Relaxed structures: P63/mmc Dy(0001) on Im-3m V(110)

6 cells of Dy(0001) on 11 of V(110), with [1-210] along [1-12]; the film is strained by +4.0% and −2.5% in the plane and −0.5% along its normal. The learned potential PET-MAD placed the film on the substrate, for up to three pairs of terminations. DFT then relaxed up to 6 Å on each side of the interface, with the rest of the substrate held and the rest of the film rigid, and the same atoms of each slab alone.

The interface (Dy30V66), relaxed in r2SCAN+rVV10:
96
Lattice="0 7.2968 0 -9.4592 -2.4322 0 0 0 38.4" pbc="T T F"
V -8.597 -1.228 7.052
V -6.017 -1.228 7.052
V -9.457 1.204 7.052
V -6.877 1.204 7.052
V -4.297 1.204 7.052
V -1.717 1.204 7.052
V -7.737 3.636 7.052
V -5.157 3.636 7.052
V -2.577 3.636 7.052
V -3.437 6.069 7.052
V -0.857 6.069 7.052
V -7.739 -0.009 9.017
V -5.159 -0.009 9.017
V -2.579 -0.009 9.017
V -8.599 2.423 9.017
V -6.019 2.423 9.017
V -3.439 2.423 9.017
V -0.859 2.423 9.017
V -6.879 4.855 9.017
V -4.299 4.855 9.017
V -1.719 4.855 9.017
V 0.001 7.288 9.017
V -8.6 -1.218 11.151
V -6.02 -1.218 11.151
V -6.88 1.214 11.151
V -4.3 1.214 11.151
V -1.721 1.214 11.151
V -7.74 3.647 11.151
V -5.16 3.647 11.151
V -2.581 3.647 11.151
V -0.001 3.647 11.151
V -3.441 6.079 11.151
V -0.861 6.079 11.151
V -7.733 0.011 13.241
V -5.17 0 13.226
V -2.579 0.008 13.227
V -8.605 2.428 13.222
V -6.02 2.44 13.223
V -3.443 2.429 13.231
V -0.848 2.437 13.225
V -9.449 4.864 13.216
V -6.875 4.865 13.247
V -4.32 4.868 13.242
V -1.737 4.877 13.216
V -8.586 -1.201 15.322
V -6.018 -1.213 15.345
V -9.451 1.215 15.32
V -6.878 1.224 15.337
V -4.299 1.218 15.323
V -1.718 1.225 15.321
V -7.747 3.664 15.333
V -5.183 3.671 15.333
V -2.597 3.651 15.298
V -3.446 6.08 15.336
V -0.868 6.087 15.303
V -5.067 0.034 17.313
V -0.063 0.063 17.286
V -6.086 2.437 17.31
V -8.596 2.465 17.317
V -3.49 2.523 17.299
V -1.691 4.764 17.27
V -7.697 -0.038 17.395
V -2.575 -0.022 17.354
V -0.847 2.419 17.381
V -6.884 4.852 17.433
V -4.339 4.918 17.459
Dy -8.787 1.183 19.946
Dy -2.553 1.686 19.917
Dy -5.602 -0.439 20.046
Dy -5.702 3.221 20.019
Dy -8.847 4.886 20.019
Dy -2.451 5.288 19.952
Dy -7.742 -0.627 22.79
Dy -1.478 -0.208 22.787
Dy -4.606 1.39 22.809
Dy -7.788 3.019 22.797
Dy -1.429 3.428 22.771
Dy -4.586 5.021 22.788
Dy -5.643 -0.4 25.537
Dy -8.796 1.222 25.537
Dy -2.49 1.627 25.537
Dy -5.643 3.249 25.537
Dy -8.796 4.87 25.537
Dy -2.49 5.275 25.537
Dy -7.738 -0.609 28.388
Dy -1.432 -0.203 28.388
Dy -4.585 1.418 28.388
Dy -7.738 3.04 28.388
Dy -1.432 3.445 28.388
Dy -4.585 5.067 28.388
Dy -5.646 -0.4 31.115
Dy -8.799 1.222 31.115
Dy -2.492 1.627 31.115
Dy -5.646 3.248 31.115
Dy -8.799 4.87 31.115
Dy -2.492 5.275 31.115

The strained slab of P63/mmc Dy(0001) alone (Dy30), relaxed in r2SCAN+rVV10:
30
Lattice="0 7.2968 0 -9.4592 -2.4322 0 0 0 25.6" pbc="T T F"
Dy -5.681 -0.364 7.299
Dy -8.834 1.257 7.3
Dy -2.528 1.663 7.299
Dy -5.681 3.284 7.3
Dy -8.834 4.906 7.3
Dy -2.528 5.311 7.301
Dy -7.792 -0.597 10.003
Dy -1.486 -0.192 10.003
Dy -4.64 1.43 10.002
Dy -7.793 3.051 10.003
Dy -1.486 3.457 10.003
Dy -4.64 5.078 10.003
Dy -5.687 -0.377 12.806
Dy -8.84 1.245 12.806
Dy -2.534 1.65 12.806
Dy -5.687 3.272 12.806
Dy -8.84 4.893 12.806
Dy -2.534 5.298 12.806
Dy -7.782 -0.585 15.657
Dy -1.475 -0.18 15.657
Dy -4.628 1.441 15.657
Dy -7.782 3.063 15.657
Dy -1.475 3.468 15.657
Dy -4.628 5.09 15.657
Dy -5.689 -0.377 18.384
Dy -8.842 1.245 18.384
Dy -2.536 1.65 18.384
Dy -5.689 3.272 18.384
Dy -8.842 4.893 18.384
Dy -2.536 5.298 18.384
